Relaxed surfaces of PtZnV2O8 (C2/m)

Miller indices refer to the conventional cell with roughly a = 8.4 Å, b = 5.7 Å, c = 6.2 Å, beta = 90.0°. A slab's termination, or an adsorbate's site, needn't be the most stable one. Unless it was free, the lattice is the bulk crystal's, which may come from another functional.

A (001) slab with H2O added as an adsorbate (2 H, 65 O, 8 Pt, 16 V and 8 Zn atoms), relaxed in r2SCAN+U with the first 30 atoms held:
99
Lattice="5.5905 8.3467 0 -5.5905 8.3467 0 0 0 27.1302" pbc="T T F"
O -0.003 2.204 6.051
O -2.811 6.265 6.147
O 2.803 6.273 6.144
O -0.005 10.546 6.051
Zn 0.001 0.419 6.423
Zn -0.002 8.762 6.421
V -0.003 2.973 7.604
V -2.799 6.976 7.559
V 2.796 6.98 7.558
O -4.286 8.017 7.64
O -1.304 8.008 7.634
O 1.302 8.013 7.636
O 4.285 8.018 7.639
V -0.001 11.318 7.602
O -1.412 3.941 7.771
O 1.408 3.939 7.767
O -1.409 12.288 7.767
O 1.41 12.284 7.765
O -0.002 1.79 8.82
O -0.003 10.134 8.818
O -2.804 5.959 8.923
O 2.799 5.959 8.917
Pt -0.002 8.189 9.176
Pt -2.796 12.378 9.165
Pt 2.792 12.378 9.167
Pt -0.002 16.539 9.177
O -0.001 6.249 9.37
O -2.795 10.41 9.35
O 2.791 10.411 9.352
O -0.003 14.6 9.375
O -1.475 4.177 10.679
O 1.464 4.171 10.669
V -0.004 5.19 10.69
O -4.286 8.359 10.672
O -1.309 8.357 10.672
O 1.306 8.359 10.67
O 4.278 8.36 10.67
V -2.797 9.37 10.673
V 2.792 9.376 10.677
O -1.468 12.519 10.67
O 1.468 12.523 10.679
V -0.002 13.539 10.692
O -2.798 10.25 12.038
O 2.791 10.263 12.038
O -0.004 6.068 12.061
O -0.004 14.415 12.064
Zn 0.005 8.102 12.337
Zn -2.799 12.305 12.278
Zn 2.792 12.311 12.308
Zn -0.012 16.449 12.337
O -0.035 1.802 12.587
O -2.798 6.003 12.585
O 2.792 5.998 12.564
O 0.029 10.148 12.587
V -0.021 2.688 13.949
O 1.463 3.699 13.913
V 2.792 6.861 13.944
V 0.013 11.035 13.948
O -1.472 12.045 13.912
O -1.5 3.718 13.983
V -2.799 6.889 13.951
O -4.276 7.895 13.965
O -1.322 7.895 13.965
O 1.325 7.88 13.966
O 4.258 7.881 13.966
O 1.492 12.065 13.983
O -0.014 1.654 15.276
O -2.799 5.84 15.278
O 2.792 5.784 15.251
O 0.006 10.001 15.276
Pt -2.799 12.174 15.388
Pt -0.002 8.04 15.478
Pt 2.791 12.253 15.485
Pt -0.006 16.387 15.478
O -0.004 6.109 15.738
O -2.799 10.228 15.652
O -0.003 14.456 15.737
O 2.791 10.308 15.839
O 1.46 3.961 16.881
O 1.387 8.137 16.878
O 4.194 8.136 16.877
O -4.213 8.166 16.877
O -1.386 8.166 16.877
O -1.466 12.308 16.879
O -1.495 4.099 17.039
V 2.791 9.112 17.039
V -2.799 9.159 16.972
O 1.488 12.445 17.038
V 0.054 5.053 17.058
V -0.06 13.399 17.057
Zn 2.792 11.656 18.225
Zn -2.798 11.868 18.348
O -2.799 10.024 18.444
O 0.255 5.726 18.502
O -0.264 14.072 18.502
O 2.791 9.871 18.599
H 1.998 5.644 19.236
H 3.605 5.638 19.229
O 2.8 5.123 19.46

A (001) slab with NH3 added as an adsorbate (3 H, 1 N, 64 O, 8 Pt, 16 V and 8 Zn atoms), relaxed in r2SCAN+U with the first 30 atoms held:
100
Lattice="5.5905 8.3467 0 -5.5905 8.3467 0 0 0 27.1302" pbc="T T F"
O -0.003 2.204 6.051
O -2.811 6.265 6.147
O 2.803 6.273 6.144
O -0.005 10.546 6.051
Zn 0.001 0.419 6.423
Zn -0.002 8.762 6.421
V -0.003 2.973 7.604
V -2.799 6.976 7.559
V 2.796 6.98 7.558
O -4.286 8.017 7.64
O -1.304 8.008 7.634
O 1.302 8.013 7.636
O 4.285 8.018 7.639
V -0.001 11.318 7.602
O -1.412 3.941 7.771
O 1.408 3.939 7.767
O -1.409 12.288 7.767
O 1.41 12.284 7.765
O -0.002 1.79 8.82
O -0.003 10.134 8.818
O -2.804 5.959 8.923
O 2.799 5.959 8.917
Pt -0.002 8.189 9.176
Pt -2.796 12.378 9.165
Pt 2.792 12.378 9.167
Pt -0.002 16.539 9.177
O -0.001 6.249 9.37
O -2.795 10.41 9.35
O 2.791 10.411 9.352
O -0.003 14.6 9.375
O -1.474 4.176 10.678
O 1.465 4.171 10.67
V -0.003 5.19 10.69
O -4.286 8.359 10.672
O -1.309 8.356 10.671
O 1.306 8.358 10.67
O 4.278 8.359 10.67
V -2.797 9.371 10.673
V 2.792 9.374 10.676
O -1.469 12.519 10.671
O 1.467 12.522 10.677
V -0.002 13.539 10.692
O -2.796 10.252 12.038
O 2.793 10.259 12.039
O -0.001 6.067 12.062
O -0.002 14.414 12.065
Zn 0.006 8.101 12.338
Zn -2.798 12.305 12.285
Zn 2.793 12.311 12.3
Zn -0.01 16.449 12.338
O -0.021 1.8 12.586
O -2.798 6.009 12.579
O 2.793 5.996 12.57
O 0.017 10.146 12.587
V -0.012 2.688 13.947
O 1.469 3.703 13.925
V -2.798 6.887 13.949
V 2.793 6.864 13.948
V 0.007 11.034 13.947
O -1.474 12.05 13.925
O -1.494 3.715 13.966
O -4.273 7.897 13.968
O -1.323 7.896 13.967
O 1.324 7.881 13.968
O 4.261 7.882 13.968
O 1.489 12.061 13.966
O -0.013 1.657 15.277
O -2.797 5.827 15.268
O 2.793 5.797 15.262
O 0.008 10.003 15.277
Pt -2.798 12.188 15.408
Pt -0.004 8.042 15.48
Pt 2.792 12.237 15.462
Pt -0.002 16.389 15.48
O -0.006 6.112 15.74
O -2.798 10.241 15.666
O 0.001 14.459 15.74
O 2.792 10.292 15.83
O 1.47 3.986 16.911
O 1.387 8.132 16.88
O 4.197 8.132 16.88
O -4.211 8.173 16.883
O -1.386 8.172 16.883
O -1.476 12.333 16.911
O -1.494 4.072 17.009
V 2.792 9.103 17.037
V -2.798 9.168 16.98
O 1.488 12.418 17.009
V 0.037 5.051 17.059
V -0.043 13.398 17.059
Zn 2.792 11.641 18.198
Zn -2.798 11.889 18.391
O 0.153 5.716 18.512
O -2.798 10.032 18.451
O -0.157 14.062 18.513
O 2.792 9.863 18.602
H 1.956 5.625 19.427
H 3.632 5.622 19.431
N 2.792 5.072 19.637
H 2.79 4.855 20.626

A (001) slab with NH3 added as an adsorbate (3 H, 1 N, 64 O, 8 Pt, 16 V and 8 Zn atoms), relaxed in r2SCAN+U with the first 30 atoms held:
100
Lattice="5.5905 8.3467 0 -5.5905 8.3467 0 0 0 27.1302" pbc="T T F"
O -0.003 2.204 6.051
O -2.811 6.265 6.147
O 2.803 6.273 6.144
O -0.005 10.546 6.051
Zn 0.001 0.419 6.423
Zn -0.002 8.762 6.421
V -0.003 2.973 7.604
V -2.799 6.976 7.559
V 2.796 6.98 7.558
O -4.286 8.017 7.64
O -1.304 8.008 7.634
O 1.302 8.013 7.636
O 4.285 8.018 7.639
V -0.001 11.318 7.602
O -1.412 3.941 7.771
O 1.408 3.939 7.767
O -1.409 12.288 7.767
O 1.41 12.284 7.765
O -0.002 1.79 8.82
O -0.003 10.134 8.818
O -2.804 5.959 8.923
O 2.799 5.959 8.917
Pt -0.002 8.189 9.176
Pt -2.796 12.378 9.165
Pt 2.792 12.378 9.167
Pt -0.002 16.539 9.177
O -0.001 6.249 9.37
O -2.795 10.41 9.35
O 2.791 10.411 9.352
O -0.003 14.6 9.375
O -1.474 4.176 10.677
O 1.465 4.172 10.67
V -0.003 5.19 10.69
O -4.286 8.359 10.672
O -1.31 8.357 10.671
O 1.306 8.358 10.67
O 4.279 8.359 10.669
V -2.797 9.371 10.674
V 2.792 9.374 10.676
O -1.47 12.52 10.672
O 1.466 12.521 10.677
V -0.002 13.539 10.692
O -2.798 10.253 12.038
O 2.791 10.259 12.039
O -0.003 6.067 12.061
O -0.003 14.415 12.065
Zn 0.003 8.101 12.337
Zn -2.798 12.305 12.287
Zn 2.791 12.311 12.299
Zn -0.011 16.449 12.338
O -0.02 1.8 12.587
O -2.8 6.008 12.578
O 2.792 5.996 12.572
O 0.012 10.146 12.587
V -0.013 2.688 13.948
O 1.468 3.704 13.93
V -2.801 6.885 13.949
V 2.79 6.865 13.95
V 0.003 11.034 13.947
O -1.477 12.05 13.929
O -1.496 3.713 13.963
O -4.275 7.896 13.969
O -1.326 7.895 13.967
O 1.321 7.881 13.968
O 4.259 7.881 13.969
O 1.487 12.059 13.963
O -0.017 1.656 15.277
O -2.799 5.823 15.266
O 2.79 5.798 15.264
O 0.004 10.002 15.278
Pt -2.8 12.191 15.413
Pt -0.008 8.041 15.479
Pt 2.79 12.233 15.459
Pt -0.004 16.388 15.481
O -0.012 6.11 15.734
O -2.799 10.244 15.669
O 0 14.458 15.739
O 2.789 10.288 15.825
O 1.468 3.992 16.916
O 1.384 8.127 16.879
O 4.195 8.13 16.881
O -4.213 8.176 16.883
O -1.389 8.172 16.881
O -1.477 12.337 16.916
O -1.496 4.066 17.006
V 2.788 9.101 17.034
V -2.8 9.17 16.982
O 1.486 12.411 17.004
V 0.03 5.052 17.056
V -0.039 13.398 17.06
Zn 2.79 11.643 18.199
Zn -2.799 11.89 18.397
O 0.137 5.727 18.505
O -2.798 10.034 18.455
O -0.137 14.064 18.513
O 2.784 9.864 18.598
H 3.629 5.647 19.364
H 1.954 5.653 19.356
N 2.788 5.108 19.593
H 2.782 4.946 20.593

A (001) slab (64 O, 8 Pt, 16 V and 8 Zn atoms), relaxed in r2SCAN+U with the first 30 atoms held:
96
Lattice="5.5905 8.3467 0 -5.5905 8.3467 0 0 0 27.1302" pbc="T T F"
O -0.003 2.204 6.051
O -2.811 6.265 6.147
O 2.803 6.273 6.144
O -0.005 10.546 6.051
Zn 0.001 0.419 6.423
Zn -0.002 8.762 6.421
V -0.003 2.973 7.604
V -2.799 6.976 7.559
V 2.796 6.98 7.558
O -4.286 8.017 7.64
O -1.304 8.008 7.634
O 1.302 8.013 7.636
O 4.285 8.018 7.639
V -0.001 11.318 7.602
O -1.412 3.941 7.771
O 1.408 3.939 7.767
O -1.409 12.288 7.767
O 1.41 12.284 7.765
O -0.002 1.79 8.82
O -0.003 10.134 8.818
O -2.804 5.959 8.923
O 2.799 5.959 8.917
Pt -0.002 8.189 9.176
Pt -2.796 12.378 9.165
Pt 2.792 12.378 9.167
Pt -0.002 16.539 9.177
O -0.001 6.249 9.37
O -2.795 10.41 9.35
O 2.791 10.411 9.352
O -0.003 14.6 9.375
O -1.473 4.173 10.676
O 1.467 4.172 10.673
V -0.002 5.189 10.69
O -4.285 8.36 10.671
O -1.31 8.358 10.67
O 1.305 8.359 10.67
O 4.28 8.36 10.67
V -2.797 9.374 10.674
V 2.792 9.374 10.675
O -1.471 12.52 10.674
O 1.465 12.519 10.675
V -0.003 13.538 10.692
O -2.797 10.256 12.038
O 2.792 10.257 12.039
O -0.002 6.067 12.06
O -0.003 14.414 12.064
Zn -0.002 8.107 12.331
Zn -2.798 12.304 12.297
Zn 2.792 12.305 12.298
Zn -0.003 16.454 12.332
O -0.003 1.808 12.59
O -2.798 5.998 12.567
O 2.793 5.997 12.567
O -0.002 10.154 12.59
V -2.798 6.875 13.938
V 2.793 6.874 13.938
V -0.003 2.691 13.954
O -1.49 3.706 13.959
O 1.485 3.705 13.958
O -4.267 7.892 13.954
O -1.328 7.892 13.954
O 1.324 7.892 13.954
O 4.262 7.892 13.954
V -0.002 11.038 13.954
O -1.49 12.052 13.958
O 1.485 12.052 13.959
O -0.002 1.655 15.278
O -2.798 5.814 15.257
O 2.793 5.814 15.257
O -0.002 10.001 15.278
Pt -0.002 8.033 15.463
Pt -2.798 12.221 15.452
Pt 2.793 12.221 15.453
Pt -0.003 16.38 15.463
O -0.003 6.105 15.709
O -0.002 14.452 15.709
O -2.798 10.277 15.808
O 2.793 10.276 15.808
O -4.207 8.125 16.861
O -1.389 8.125 16.861
O 1.384 8.125 16.861
O 4.202 8.125 16.861
O -1.494 4.051 16.992
O 1.489 4.051 16.992
V -2.798 9.093 17.024
V 2.793 9.093 17.025
O -1.494 12.398 16.992
O 1.489 12.398 16.992
V -0.002 5.087 17.07
V -0.003 13.434 17.07
Zn -2.798 11.647 18.206
Zn 2.793 11.647 18.207
O -0.002 5.797 18.482
O -0.003 14.144 18.482
O -2.798 9.863 18.576
O 2.793 9.863 18.577
